Relaxed structures from a DFT study of interstitial H in amorphous In-Ga-Zn oxide (In:Ga:Zn = 10:1:1)

They can include metastable forms and reference structures, such as a clean host or a free molecule. Learned potentials proposed many of the starting structures, and made any amorphous part.

A periodic cell (Ga6HIn60O105Zn6, charge +1), relaxed in HSE06:
178
Lattice="13.2396 0 0 0 13.2396 0 0 0 13.2396" pbc="T T T"
O 9.862 10.15 0.039
O 7.216 11.448 0.146
In 6.178 9.603 0.273
Zn 9.165 12.082 0.411
In 8.394 3.159 0.46
O 4.976 7.819 0.473
O 1.712 3.353 0.598
In 2.149 11.561 0.576
O 11.326 12.531 0.643
O 12.836 5.06 0.745
In 0.894 8.219 0.716
O 6.394 1.099 0.769
O 9.525 1.534 0.933
In 5.982 5.962 0.881
O 1.573 0.369 1.09
O 6.518 3.848 1.137
O 7.948 6.457 1.188
O 4.012 12.301 1.243
In 10.902 5.326 1.32
O 2.528 6.892 1.253
In 9.544 8.373 1.331
O 0.173 11.097 1.325
O 12.3 1.82 1.407
O 2.252 9.685 1.554
In 3.058 4.851 1.704
H 7.875 10.323 1.658
O 7.768 9.367 1.839
O 4.082 2.908 1.937
O 9.329 4.082 2.125
In 12.799 13.057 2.14
In 0.208 3.487 2.16
O 5.223 9.994 2.189
In 3.728 8.423 2.328
O 8.816 12.331 2.355
In 2.779 1.343 2.469
In 7.381 0.536 2.586
O 0.041 7.99 2.617
O 10.563 9.64 2.632
In 10.516 2.269 2.677
O 10.304 6.822 2.708
O 4.907 5.397 2.761
Ga 5.739 3.631 2.878
Ga 4.588 11.66 2.913
O 11.717 4.013 3.193
O 1.59 4.899 3.237
In 0.948 10.175 3.306
In 8.629 5.652 3.355
Zn 6.557 9.063 3.479
O 6.236 2.028 3.635
O 1.228 2.204 3.635
In 9.348 10.88 3.659
O 0.79 12.364 3.737
O 6.089 12.423 3.676
In 11.539 8.252 3.823
O 3.681 0.266 3.861
O 11.516 0.746 3.859
O 8.902 1.672 3.94
O 3.252 10.883 3.968
O 6.919 4.522 4.14
In 1.006 6.781 4.141
O 7.582 7.274 4.106
O 4.892 8.104 4.075
O 2.205 8.455 4.104
In 5.697 6.262 4.723
O 12.683 9.886 4.697
O 7.776 9.986 4.68
O 12.295 6.639 5.025
In 5.418 0.721 5.054
In 13.04 1.322 5.129
In 1.725 3.83 5.136
O 9.45 4.698 5.166
In 2.378 12.424 5.176
In 7.997 3.088 5.264
In 11.515 4.707 5.259
In 9.868 0.474 5.428
In 3.597 9.329 5.417
O 10.071 11.674 5.431
O 10.349 8.639 5.578
O 12.987 3.33 5.732
O 4.404 5.108 5.873
O 1.591 5.768 5.9
In 8.337 8.113 5.91
O 7.571 13.23 5.852
In 7.154 11.275 6.23
O 2.926 2.692 6.311
In 11.418 10.349 6.318
O 5.243 10.38 6.335
O 6.235 2.338 6.435
O 3.989 0.052 6.462
O 1.042 0.292 6.479
O 6.465 7.16 6.542
O 2.524 10.817 6.665
O 11.638 0.695 6.764
O 9.165 2.043 6.777
Zn 11.518 7.415 6.854
O 3.728 8.096 7.135
In 4.675 3.499 7.182
In 3.106 6.171 7.223
O 7.699 9.618 7.351
O 11.457 5.511 7.523
O 12.64 9.01 7.456
O 9.453 7.378 7.715
In 5.643 8.807 7.75
In 7.386 0.953 7.753
In 2.569 1.167 7.792
Zn 1.256 9.927 7.779
In 4.274 11.689 7.796
Ga 12.937 13.2 7.947
Zn 6.319 6.104 8.128
O 6.403 12.275 8.184
In 10.626 1.969 8.375
O 10.531 10.664 8.366
O 7.537 4.781 8.648
O 4.547 5.206 8.631
In 9.511 5.486 8.601
O 0.128 11.459 8.566
O 12.582 2.947 8.815
In 12.98 4.951 8.798
O 3.635 2.634 8.894
O 1.728 5.644 8.887
In 8.964 9.098 8.883
O 8.996 0.519 9.11
O 0.975 0.742 9.144
O 6.859 7.821 9.191
O 4.811 10.16 9.233
O 3.58 13.067 9.216
O 11.704 0.421 9.433
O 6.555 1.964 9.405
O 9.918 3.579 9.516
O 1.918 9.275 9.502
In 12.13 9.64 9.452
O 12.81 7.67 9.898
In 10.241 12.169 9.929
In 6.336 11.298 10.139
In 4.676 1.277 10.246
In 3.151 4.311 10.164
O 8.334 10.763 10.201
Ga 13.098 1.892 10.282
In 6.74 3.914 10.341
In 1.573 7.393 10.304
O 10.308 8.834 10.481
In 0.705 12.192 10.509
O 9.859 6.012 10.625
In 8.001 0.963 10.919
O 12.367 5.186 10.91
In 3.375 9.77 10.945
O 1.425 3.003 10.998
In 6.112 7.487 11.025
O 4.125 7.583 10.961
O 12.074 11.153 10.999
Ga 10.735 4.143 11.095
O 6.175 13.144 11.122
O 4.846 3.379 11.172
In 11.474 7.3 11.423
O 2.168 5.698 11.55
O 11.752 2.598 11.558
O 0.225 0.604 11.738
O 6.783 5.623 11.7
Zn 8.933 9.691 11.712
O 2.142 11.373 11.75
O 7.594 2.737 11.843
O 9.593 13.123 11.789
O 5.099 10.564 11.912
O 2.135 8.313 12.213
O 7.549 8.377 12.225
O 3.908 1.144 12.328
In 0.585 4.476 12.283
In 8.651 6.227 12.367
In 1.868 1.569 12.598
O 9.854 4.397 12.744
Ga 3.411 6.903 12.661
O 12.539 8.664 12.761
In 11.204 1.081 12.855
In 11.896 10.632 13.106
In 5.53 12.654 13.084
In 5.138 2.715 13.201
O 4.237 5.22 13.221
O 10.39 7.031 13.21

A periodic cell (Ga6HIn60O105Zn6, charge +1), relaxed in r2SCAN:
178
Lattice="13.2396 0 0 0 13.2396 0 0 0 13.2396" pbc="T T T"
O 4.241 5.12 0.022
O 9.841 10.185 0.001
O 7.114 11.645 0.151
Zn 9.026 11.989 0.175
O 5.032 7.791 0.37
In 8.361 3.135 0.477
In 6.419 9.695 0.458
O 1.735 3.318 0.636
In 2.171 11.524 0.581
O 6.46 1.305 0.747
In 0.896 8.175 0.71
O 11.281 12.53 0.734
O 12.869 5.087 0.777
In 6.015 5.991 0.887
O 9.475 1.486 1.013
O 1.593 0.34 1.114
O 6.527 3.91 1.181
O 8.004 6.407 1.236
O 2.564 6.876 1.239
O 4.042 12.28 1.212
In 10.903 5.328 1.318
In 9.449 8.327 1.306
O 0.187 11.102 1.326
O 12.298 1.843 1.399
O 2.248 9.658 1.564
In 3.055 4.865 1.778
O 4.088 2.935 2.011
O 7.843 9.392 2.026
O 9.332 4.047 2.147
In 12.841 13.069 2.138
In 0.222 3.496 2.187
O 5.207 9.961 2.188
H 9.851 12.771 2.186
In 3.74 8.397 2.319
O 8.968 12.374 2.299
In 7.433 0.656 2.523
In 2.796 1.347 2.493
O 10.625 9.631 2.527
O 0.057 7.976 2.622
In 10.537 2.314 2.711
O 10.302 6.801 2.724
O 4.911 5.442 2.785
Ga 5.736 3.662 2.916
Ga 4.644 11.658 2.892
O 11.735 4.035 3.226
O 1.58 4.903 3.292
In 0.949 10.155 3.318
In 8.631 5.629 3.372
Zn 6.56 8.942 3.461
In 9.118 10.62 3.49
O 6.213 12.44 3.518
O 1.231 2.18 3.647
O 6.254 2.051 3.656
O 3.76 0.215 3.822
O 11.493 0.702 3.824
In 11.52 8.244 3.79
O 0.793 12.393 3.778
O 8.896 1.627 3.925
O 3.294 10.876 3.95
O 4.88 8.079 4.093
O 2.203 8.453 4.132
O 6.909 4.516 4.186
In 0.987 6.787 4.202
O 7.561 7.211 4.17
O 12.668 9.883 4.694
In 5.679 6.24 4.783
O 7.663 9.897 4.755
In 5.483 0.681 5.039
O 12.267 6.639 5.037
In 13.049 1.233 5.114
In 1.718 3.811 5.181
O 9.453 4.66 5.196
In 2.422 12.414 5.176
In 7.998 3.062 5.279
In 11.529 4.681 5.311
O 9.899 11.564 5.294
In 9.851 0.374 5.393
In 3.623 9.329 5.424
O 10.312 8.614 5.549
O 12.977 3.248 5.753
O 4.305 5.074 5.824
O 7.501 13.221 5.842
O 1.506 5.746 5.981
In 8.306 8.065 5.955
O 2.952 2.643 6.292
In 11.347 10.352 6.272
In 7.203 11.246 6.284
O 5.253 10.379 6.365
O 4.024 0.049 6.45
O 1.064 0.256 6.5
O 6.253 2.336 6.454
O 6.421 7.135 6.633
O 11.635 0.555 6.731
O 9.19 1.974 6.749
O 2.524 10.811 6.658
Zn 11.517 7.408 6.838
In 4.689 3.505 7.181
In 3.095 6.168 7.234
O 3.68 8.113 7.178
O 12.638 8.992 7.417
O 7.688 9.585 7.414
O 11.458 5.48 7.506
O 9.458 7.34 7.713
Zn 1.258 9.889 7.736
In 7.383 0.943 7.762
In 2.562 1.166 7.799
In 5.617 8.802 7.807
In 4.282 11.703 7.806
Ga 12.951 13.137 7.949
O 6.438 12.245 8.225
In 10.644 1.929 8.348
Zn 6.302 6.178 8.31
O 10.544 10.636 8.338
O 7.521 4.779 8.62
O 4.56 5.198 8.613
In 9.513 5.429 8.573
O 0.153 11.413 8.576
O 12.59 2.929 8.821
In 12.978 4.961 8.821
O 3.622 2.643 8.894
O 1.753 5.609 8.916
In 8.985 9.049 8.898
O 9.004 0.484 9.1
O 0.975 0.703 9.16
O 4.747 10.191 9.233
O 3.57 13.078 9.23
O 6.835 7.88 9.339
O 11.712 0.395 9.428
O 6.566 1.978 9.419
In 12.195 9.598 9.437
O 9.896 3.517 9.509
O 1.832 9.311 9.533
O 12.837 7.553 9.836
In 10.256 12.131 9.925
In 4.678 1.3 10.241
In 3.148 4.335 10.157
O 8.414 10.748 10.235
In 6.383 11.225 10.168
Ga 13.09 1.841 10.286
In 1.616 7.372 10.306
In 6.743 3.99 10.359
O 10.389 8.77 10.445
In 0.775 12.13 10.515
O 9.86 5.954 10.609
In 7.983 0.986 10.885
O 12.353 5.13 10.938
O 4.062 7.408 10.853
In 3.41 9.699 10.932
O 1.421 2.955 11.012
O 12.098 11.126 11.017
O 4.847 3.41 11.136
Ga 10.708 4.093 11.096
O 6.135 13.106 11.113
In 6.048 7.769 11.245
In 11.522 7.225 11.417
O 11.743 2.549 11.563
O 2.139 5.664 11.606
O 6.723 5.718 11.736
Zn 9.048 9.574 11.66
O 5.43 9.966 11.748
O 2.311 11.39 11.744
O 0.227 0.534 11.76
O 7.655 2.79 11.806
O 9.575 13.127 11.793
O 2.18 8.315 12.226
In 0.571 4.42 12.312
In 8.648 6.21 12.349
O 3.945 1.21 12.381
O 7.749 8.329 12.389
In 1.859 1.537 12.613
Ga 3.423 6.84 12.633
O 12.57 8.657 12.716
O 9.87 4.357 12.768
In 11.175 1.057 12.885
In 5.499 12.92 13.127
In 5.043 2.941 13.206
O 10.415 7.012 13.201
In 11.882 10.613 13.154

A periodic cell (Ga6HIn60O105Zn6, charge +1), relaxed in HSE06:
178
Lattice="13.2396 0 0 0 13.2396 0 0 0 13.2396" pbc="T T T"
O 4.237 5.118 0.036
O 7.08 11.615 0.122
Zn 8.983 11.958 0.15
O 5.03 7.777 0.394
In 6.402 9.672 0.449
In 8.368 3.153 0.472
O 1.726 3.331 0.641
In 2.169 11.532 0.572
In 0.905 8.205 0.709
O 6.452 1.29 0.756
O 12.834 5.042 0.763
O 11.282 12.543 0.758
In 6.013 5.982 0.887
O 9.472 1.512 1.025
O 1.616 0.358 1.118
O 6.525 3.895 1.167
O 7.996 6.39 1.233
O 2.564 6.885 1.247
O 4.048 12.244 1.189
In 10.888 5.329 1.305
In 9.446 8.322 1.317
O 0.189 11.114 1.276
O 12.297 1.826 1.418
O 2.244 9.674 1.574
In 3.063 4.874 1.787
O 4.082 2.934 2.008
O 7.837 9.38 2.007
O 9.346 4.049 2.143
H 9.844 12.742 2.112
In 12.859 13.065 2.143
In 0.213 3.493 2.183
O 5.213 9.948 2.182
In 3.737 8.411 2.321
O 8.958 12.372 2.276
In 7.434 0.663 2.525
In 2.782 1.37 2.513
O 0.06 7.987 2.62
O 10.592 9.607 2.552
In 10.541 2.309 2.722
O 10.303 6.785 2.721
O 4.923 5.423 2.785
Ga 5.746 3.657 2.91
Ga 4.655 11.648 2.874
O 11.742 4.007 3.241
O 1.578 4.908 3.281
In 0.927 10.14 3.31
In 8.637 5.617 3.376
Zn 6.569 8.931 3.459
In 9.108 10.635 3.48
O 6.203 12.461 3.494
O 6.26 2.052 3.663
O 1.219 2.192 3.663
O 0.838 12.31 3.717
O 3.747 0.234 3.82
In 11.515 8.232 3.791
O 11.528 0.731 3.864
O 8.906 1.611 3.929
O 3.355 10.885 3.974
O 4.879 8.063 4.081
O 2.201 8.476 4.128
O 6.924 4.508 4.181
In 0.999 6.802 4.186
O 7.576 7.198 4.184
O 7.672 9.909 4.748
O 12.648 9.865 4.684
In 5.692 6.238 4.782
In 5.478 0.672 5.027
O 12.285 6.638 5.028
In 13.035 1.312 5.167
In 1.722 3.839 5.175
O 9.464 4.628 5.18
In 2.422 12.406 5.159
In 7.998 3.044 5.276
In 11.526 4.701 5.297
O 9.926 11.576 5.271
In 9.872 0.375 5.399
In 3.632 9.333 5.419
O 10.312 8.589 5.56
O 12.99 3.311 5.78
O 4.338 5.076 5.837
O 7.474 13.205 5.847
O 1.556 5.774 5.943
In 8.304 8.066 5.962
O 2.924 2.673 6.312
In 11.332 10.331 6.254
In 7.185 11.239 6.284
O 4.019 0.052 6.436
O 5.254 10.376 6.376
O 1.058 0.261 6.475
O 6.252 2.338 6.46
O 6.427 7.14 6.628
O 2.53 10.815 6.652
O 11.64 0.587 6.754
O 9.181 1.947 6.752
Zn 11.533 7.41 6.846
O 3.703 8.103 7.149
In 4.679 3.498 7.174
In 3.108 6.171 7.229
O 12.621 9.014 7.427
O 7.692 9.587 7.403
O 11.469 5.501 7.529
O 9.439 7.349 7.73
In 7.374 0.934 7.761
In 2.562 1.166 7.789
In 5.613 8.806 7.805
Zn 1.274 9.898 7.758
In 4.287 11.713 7.796
Ga 12.953 13.14 7.959
O 6.439 12.245 8.23
Zn 6.307 6.171 8.299
O 10.537 10.656 8.336
In 10.63 1.921 8.368
O 4.541 5.195 8.601
In 9.523 5.46 8.61
O 0.163 11.416 8.6
O 7.537 4.802 8.68
O 12.585 2.902 8.83
In 12.976 4.912 8.818
O 3.621 2.643 8.893
O 1.73 5.606 8.904
In 8.988 9.077 8.883
O 8.994 0.494 9.114
O 0.976 0.702 9.148
O 4.75 10.207 9.225
O 3.587 13.102 9.203
O 6.803 7.885 9.327
O 11.704 0.382 9.43
O 6.565 1.968 9.426
In 12.169 9.619 9.434
O 9.935 3.546 9.497
O 1.897 9.257 9.51
O 12.837 7.622 9.895
In 10.244 12.143 9.929
In 3.152 4.334 10.141
In 4.678 1.306 10.236
O 8.399 10.747 10.233
In 6.372 11.222 10.169
Ga 13.091 1.831 10.3
In 1.604 7.36 10.31
In 6.75 3.977 10.382
O 10.372 8.779 10.433
In 0.77 12.133 10.526
O 9.877 5.968 10.633
In 7.964 0.972 10.889
O 12.366 5.127 10.93
O 4.074 7.407 10.883
In 3.418 9.678 10.925
O 1.409 2.961 11.025
O 12.09 11.132 11.018
O 4.851 3.414 11.139
Ga 10.725 4.092 11.103
O 6.122 13.1 11.116
In 6.054 7.756 11.233
In 11.511 7.253 11.43
O 11.716 2.516 11.567
O 2.152 5.657 11.588
O 6.734 5.714 11.741
Zn 9.038 9.565 11.66
O 5.425 9.941 11.733
O 2.293 11.357 11.737
O 0.266 0.536 11.751
O 7.682 2.776 11.803
O 9.555 13.122 11.799
O 2.171 8.298 12.225
In 0.587 4.439 12.31
O 3.942 1.224 12.375
In 8.646 6.216 12.352
O 7.736 8.319 12.38
In 1.863 1.556 12.623
Ga 3.427 6.843 12.642
O 9.865 4.367 12.762
O 12.553 8.66 12.755
In 11.142 1.061 12.915
In 11.876 10.628 13.143
In 5.496 12.923 13.129
In 5.03 2.94 13.211
O 10.4 7.02 13.206
O 9.847 10.182 13.236

A periodic cell (Ga6HIn60O105Zn6, charge -1), relaxed in r2SCAN:
178
Lattice="13.2396 0 0 0 13.2396 0 0 0 13.2396" pbc="T T T"
O 4.221 5.006 0.069
O 9.793 10.258 0.06
O 7.135 11.742 0.147
In 8.271 3.041 0.386
O 5.035 7.733 0.358
In 6.443 9.8 0.463
Zn 9.073 12.201 0.508
In 2.232 11.514 0.609
O 1.831 3.235 0.71
In 0.92 8.12 0.659
O 11.341 12.504 0.724
O 12.88 5.055 0.753
O 9.53 1.485 0.863
In 6.032 5.914 0.879
O 1.608 0.283 1.111
H 4.24 1.911 1.182
O 6.398 3.767 1.248
O 8.004 6.36 1.238
O 2.585 6.824 1.188
O 4.148 12.278 1.197
In 10.893 5.277 1.33
In 9.445 8.33 1.288
O 12.307 1.819 1.361
O 0.242 11.071 1.433
O 2.325 9.58 1.459
In 3.097 4.881 1.889
O 7.843 9.374 1.998
O 9.224 3.982 2.115
In 0.183 3.464 2.167
O 5.21 10.008 2.218
In 12.82 13.074 2.162
In 3.838 8.33 2.263
In 2.837 1.519 2.368
O 10.71 9.582 2.482
O 8.803 12.427 2.495
In 10.432 2.249 2.631
O 0.082 7.934 2.572
O 10.293 6.769 2.714
O 5.013 5.611 2.758
Ga 5.679 3.621 3.033
Ga 4.523 11.671 2.975
O 3.786 3.311 3.213
O 11.661 4.019 3.164
O 1.457 4.928 3.205
In 0.985 9.988 3.225
In 8.627 5.571 3.357
In 7.456 0.299 3.524
O 6.035 1.816 3.474
Zn 6.621 8.979 3.456
In 9.294 10.693 3.456
O 1.212 2.164 3.571
O 3.503 0.144 3.707
O 11.452 0.837 3.841
In 11.546 8.178 3.763
O 3.058 10.81 3.873
O 2.301 8.286 4.016
O 0.519 12.56 3.972
O 8.914 1.767 4.091
O 4.956 8.133 4.106
O 5.88 12.265 4.135
In 0.993 6.724 4.192
O 7.607 7.171 4.18
O 6.894 4.411 4.256
O 12.839 9.702 4.713
O 7.806 9.912 4.704
In 5.716 6.262 4.778
In 4.812 1.135 5.04
In 2.002 3.727 4.956
O 12.309 6.599 5.025
In 13.091 1.244 5.069
O 10.284 11.565 5.149
O 9.525 4.74 5.24
In 2.228 12.322 5.152
In 11.628 4.621 5.274
In 10 0.367 5.428
In 3.557 9.257 5.38
In 8.118 3.167 5.467
O 10.379 8.581 5.535
O 13.159 3.271 5.681
O 7.903 13.108 5.766
O 4.415 5.054 5.878
O 1.65 5.609 5.879
In 8.344 8.112 5.934
O 3.265 2.471 6.079
In 6.988 11.276 6.068
In 11.465 10.305 6.243
O 5.155 10.288 6.321
O 6.256 2.243 6.405
O 3.821 13.155 6.396
O 1.03 0.276 6.565
O 6.472 7.125 6.633
O 2.441 10.713 6.615
O 11.653 0.621 6.782
Zn 11.542 7.386 6.819
O 9.185 2.008 6.869
O 3.679 8.057 7.147
In 3.109 6.116 7.224
In 4.812 3.513 7.253
O 12.635 8.964 7.45
O 7.635 9.642 7.355
O 11.511 5.5 7.48
In 7.432 0.865 7.726
O 9.468 7.388 7.711
In 4.202 11.621 7.744
In 2.545 1.121 7.777
In 5.624 8.769 7.767
Zn 1.232 9.83 7.776
O 6.368 12.247 8.032
Ga 12.948 13.133 7.987
Zn 6.331 6.189 8.331
O 10.536 10.652 8.348
In 10.651 1.9 8.402
O 7.55 4.757 8.527
In 9.544 5.479 8.537
O 4.58 5.196 8.631
O 0.143 11.384 8.593
O 3.551 2.65 8.81
O 12.704 2.835 8.762
In 12.941 4.867 8.837
O 1.727 5.586 8.896
In 8.953 9.107 8.862
O 3.573 13.035 9.144
O 8.952 0.49 9.185
O 0.997 0.64 9.226
O 4.737 10.154 9.194
O 6.827 7.879 9.346
O 6.535 1.98 9.361
O 10.116 3.641 9.37
O 11.706 0.362 9.455
O 1.909 9.243 9.508
In 12.125 9.616 9.463
O 12.816 7.611 9.874
In 10.202 12.144 9.973
In 4.681 1.249 10.14
In 3.143 4.326 10.132
In 6.365 11.194 10.051
O 8.373 10.733 10.208
Ga 13.106 1.822 10.296
In 6.838 3.96 10.313
In 1.589 7.33 10.287
O 10.328 8.777 10.46
O 9.814 5.941 10.615
In 0.735 12.097 10.561
O 12.34 5.131 10.931
O 4.105 7.337 10.87
In 3.421 9.655 10.945
In 7.915 0.992 11.05
O 1.421 2.935 11.035
O 4.886 3.436 11.014
O 6.095 13.007 10.969
Ga 10.617 4.068 11.121
O 12.086 11.105 11.059
In 6.074 7.766 11.284
In 11.486 7.223 11.415
O 11.733 2.555 11.513
O 8.296 3.024 11.46
O 2.148 5.615 11.593
Zn 9.038 9.66 11.703
O 5.437 9.939 11.735
O 0.18 0.525 11.785
O 6.731 5.673 11.759
O 2.283 11.327 11.759
O 9.574 13.098 11.825
O 3.864 1.106 12.125
O 2.176 8.249 12.174
In 0.559 4.386 12.303
In 8.657 6.189 12.381
O 7.768 8.339 12.404
In 1.858 1.476 12.612
Ga 3.434 6.783 12.62
O 12.566 8.663 12.73
In 11.212 1.025 12.833
O 9.932 4.398 12.847
O 6.646 1.549 12.934
In 4.967 2.931 13.038
In 5.535 13.004 13.051
O 10.423 7.027 13.209
In 11.858 10.585 13.233

A periodic cell (Ga6HIn60O105Zn6, charge -1), relaxed in HSE06:
178
Lattice="13.2396 0 0 0 13.2396 0 0 0 13.2396" pbc="T T T"
O 4.233 5.008 0.078
O 9.804 10.257 0.062
O 7.095 11.702 0.122
In 8.273 3.04 0.395
O 5.04 7.736 0.406
In 6.409 9.77 0.46
Zn 9.026 12.155 0.498
In 2.229 11.512 0.602
O 1.813 3.249 0.689
O 12.854 5.026 0.729
In 0.933 8.124 0.657
O 11.383 12.512 0.721
O 9.537 1.508 0.882
In 6.037 5.913 0.885
O 1.622 0.289 1.103
H 4.191 1.921 1.144
O 6.405 3.757 1.239
O 8.004 6.34 1.227
O 2.589 6.818 1.185
O 4.14 12.266 1.186
In 10.883 5.271 1.314
In 9.435 8.319 1.299
O 12.305 1.809 1.386
O 2.33 9.575 1.45
O 0.261 11.076 1.458
In 3.113 4.879 1.89
O 7.817 9.34 1.967
O 9.237 3.985 2.11
In 0.18 3.468 2.151
O 5.197 10.015 2.226
In 12.847 13.083 2.159
In 3.843 8.334 2.256
In 2.825 1.52 2.378
O 10.667 9.553 2.513
O 8.759 12.401 2.489
In 10.435 2.255 2.649
O 0.093 7.925 2.571
O 10.3 6.751 2.707
O 5.033 5.59 2.76
Ga 5.69 3.616 3.028
Ga 4.511 11.676 2.973
O 3.796 3.303 3.182
O 11.669 4.017 3.152
O 1.468 4.928 3.191
In 0.997 9.95 3.214
In 8.64 5.559 3.36
In 7.454 0.292 3.545
O 6.04 1.815 3.498
Zn 6.623 8.982 3.453
In 9.298 10.705 3.47
O 1.208 2.187 3.564
O 3.497 0.147 3.703
In 11.552 8.161 3.758
O 11.435 0.864 3.878
O 3.035 10.818 3.871
O 2.305 8.284 4.019
O 0.515 12.636 3.988
O 8.908 1.753 4.096
O 4.956 8.121 4.092
O 5.87 12.274 4.13
In 1.009 6.715 4.179
O 7.629 7.155 4.192
O 6.913 4.401 4.252
O 12.829 9.711 4.679
O 7.815 9.915 4.7
In 5.735 6.264 4.771
In 1.978 3.721 4.947
In 4.801 1.135 5.035
O 12.331 6.591 5.019
In 13.085 1.253 5.077
In 11.631 4.623 5.247
O 9.542 4.701 5.217
O 10.295 11.568 5.155
In 2.216 12.325 5.152
In 10.005 0.368 5.447
In 3.565 9.263 5.369
In 8.12 3.149 5.459
O 10.388 8.561 5.537
O 13.15 3.28 5.674
O 7.916 13.093 5.768
O 4.458 5.068 5.892
O 1.692 5.606 5.851
In 8.35 8.111 5.936
O 3.258 2.482 6.061
In 6.997 11.272 6.07
In 11.467 10.288 6.215
O 5.162 10.294 6.311
O 6.25 2.241 6.414
O 3.805 13.161 6.383
O 1.023 0.285 6.575
O 6.48 7.14 6.621
O 2.449 10.716 6.608
O 11.647 0.629 6.801
Zn 11.551 7.385 6.825
O 9.172 2.002 6.884
O 3.704 8.048 7.11
In 4.793 3.505 7.234
In 3.124 6.12 7.21
O 7.645 9.643 7.343
O 11.516 5.513 7.506
O 12.623 8.993 7.452
In 7.426 0.867 7.733
O 9.457 7.398 7.726
In 4.219 11.634 7.726
In 2.542 1.114 7.776
In 5.627 8.779 7.752
Zn 1.247 9.846 7.799
O 6.375 12.251 8.019
Ga 12.943 13.143 8.003
Zn 6.333 6.184 8.305
In 10.634 1.905 8.424
O 10.528 10.678 8.362
O 7.569 4.787 8.581
O 4.563 5.187 8.617
In 9.557 5.504 8.58
O 0.153 11.39 8.624
O 3.547 2.646 8.795
O 12.686 2.825 8.777
In 12.945 4.839 8.829
In 8.963 9.139 8.848
O 1.712 5.589 8.88
O 3.593 13.051 9.116
O 8.938 0.503 9.204
O 0.994 0.641 9.23
O 4.749 10.173 9.177
O 6.795 7.884 9.322
O 6.526 1.976 9.367
O 10.123 3.653 9.396
O 11.692 0.363 9.463
O 1.977 9.18 9.477
In 12.105 9.65 9.461
O 12.817 7.684 9.927
In 10.185 12.164 9.982
In 4.68 1.25 10.134
In 3.142 4.318 10.111
In 6.356 11.193 10.056
O 8.356 10.734 10.205
Ga 13.11 1.822 10.311
In 6.828 3.956 10.322
In 1.572 7.316 10.287
O 10.317 8.798 10.452
O 9.849 5.966 10.634
In 0.726 12.108 10.581
O 12.37 5.14 10.919
O 4.126 7.346 10.91
In 3.426 9.628 10.938
O 1.419 2.942 11.034
O 4.877 3.439 11.015
O 6.091 13.002 10.967
In 7.896 0.989 11.063
Ga 10.67 4.087 11.129
O 12.088 11.113 11.071
In 6.092 7.756 11.258
In 11.476 7.267 11.428
O 11.733 2.541 11.53
O 8.235 3.005 11.492
O 2.169 5.606 11.568
Zn 9.024 9.659 11.708
O 5.421 9.922 11.723
O 0.212 0.535 11.787
O 6.743 5.678 11.75
O 2.261 11.291 11.758
O 9.557 13.102 11.836
O 3.86 1.101 12.104
O 2.161 8.223 12.166
In 0.585 4.4 12.298
In 8.658 6.185 12.378
O 7.757 8.328 12.387
In 1.874 1.493 12.613
Ga 3.44 6.776 12.624
O 9.925 4.399 12.831
O 12.555 8.674 12.781
In 11.193 1.032 12.861
O 6.625 1.52 12.963
In 4.982 2.926 13.032
In 5.522 12.99 13.045
O 10.409 7.034 13.209
In 11.862 10.601 13.232
